Relaxed structures: HgGa2Po4

In HgGa2Po4, one Ga atom in 10 was replaced by Al or Zn. All runs used one cell of 35 atoms, in which the atoms and the lattice relaxed.

Al substituting for Ga in HgGa2Po4 (I-42m), 1 in 10, relaxed in r2SCAN:
{"group": "I-4", "cell": {"a": 13.822, "c": 12.929}, "sites": [["Al", "2c", 0, 0.5, 0.25], ["Ga", "2d", 0, 0.5, 0.75], ["Ga", "8g", 0.0997, 0.2003, 0.2497], ["Ga", "8g", 0.0999, 0.1998, 0.7501], ["Hg", "2a", 0, 0, 0], ["Hg", "8g", 0.1013, 0.7002, 0.5011], ["Po", "8g", 0.0296, 0.3432, 0.8787], ["Po", "8g", 0.0436, 0.8703, 0.6214], ["Po", "8g", 0.0569, 0.8299, 0.1209], ["Po", "8g", 0.0691, 0.3567, 0.379], ["Po", "8g", 0.2294, 0.7432, 0.8784]]}

Al substituting for Ga in HgGa2Po4 (I-42m), 1 in 10, relaxed in PBEsol:
{"group": "I-4", "cell": {"a": 13.685, "c": 12.617}, "sites": [["Al", "2c", 0, 0.5, 0.25], ["Ga", "2d", 0, 0.5, 0.75], ["Ga", "8g", 0.0996, 0.1999, 0.2496], ["Ga", "8g", 0.0999, 0.2, 0.7499], ["Hg", "2a", 0, 0, 0], ["Hg", "8g", 0.1015, 0.7001, 0.5011], ["Po", "8g", 0.0263, 0.3422, 0.8825], ["Po", "8g", 0.0426, 0.8735, 0.6173], ["Po", "8g", 0.0581, 0.8267, 0.1171], ["Po", "8g", 0.0722, 0.3574, 0.3827], ["Po", "8g", 0.2262, 0.7425, 0.8822]]}

Zn substituting for Ga in HgGa2Po4 (I-42m), 1 in 10, relaxed in r2SCAN:
{"group": "I-4", "cell": {"a": 13.726, "c": 13.028}, "sites": [["Ga", "2d", 0, 0.5, 0.75], ["Ga", "8g", 0.1, 0.2011, 0.2517], ["Ga", "8g", 0.1012, 0.201, 0.7499], ["Hg", "2a", 0, 0, 0], ["Hg", "8g", 0.0964, 0.7008, 0.4964], ["Po", "8g", 0.0313, 0.344, 0.8787], ["Po", "8g", 0.0421, 0.8699, 0.6228], ["Po", "8g", 0.0569, 0.8288, 0.1222], ["Po", "8g", 0.0723, 0.3571, 0.3776], ["Po", "8g", 0.2291, 0.7443, 0.8787], ["Zn", "2c", 0, 0.5, 0.25]]}

Zn substituting for Ga in HgGa2Po4 (I-42m), 1 in 10, relaxed in PBEsol:
{"group": "I-4", "cell": {"a": 13.699, "c": 12.493}, "sites": [["Ga", "2d", 0, 0.5, 0.75], ["Ga", "8g", 0.0997, 0.2004, 0.2511], ["Ga", "8g", 0.1009, 0.2018, 0.7498], ["Hg", "2a", 0, 0, 0], ["Hg", "8g", 0.0977, 0.7005, 0.4977], ["Po", "8g", 0.027, 0.3431, 0.8838], ["Po", "8g", 0.0411, 0.8731, 0.6175], ["Po", "8g", 0.0587, 0.8262, 0.1173], ["Po", "8g", 0.0742, 0.3581, 0.3812], ["Po", "8g", 0.2259, 0.7436, 0.8843], ["Zn", "2c", 0, 0.5, 0.25]]}
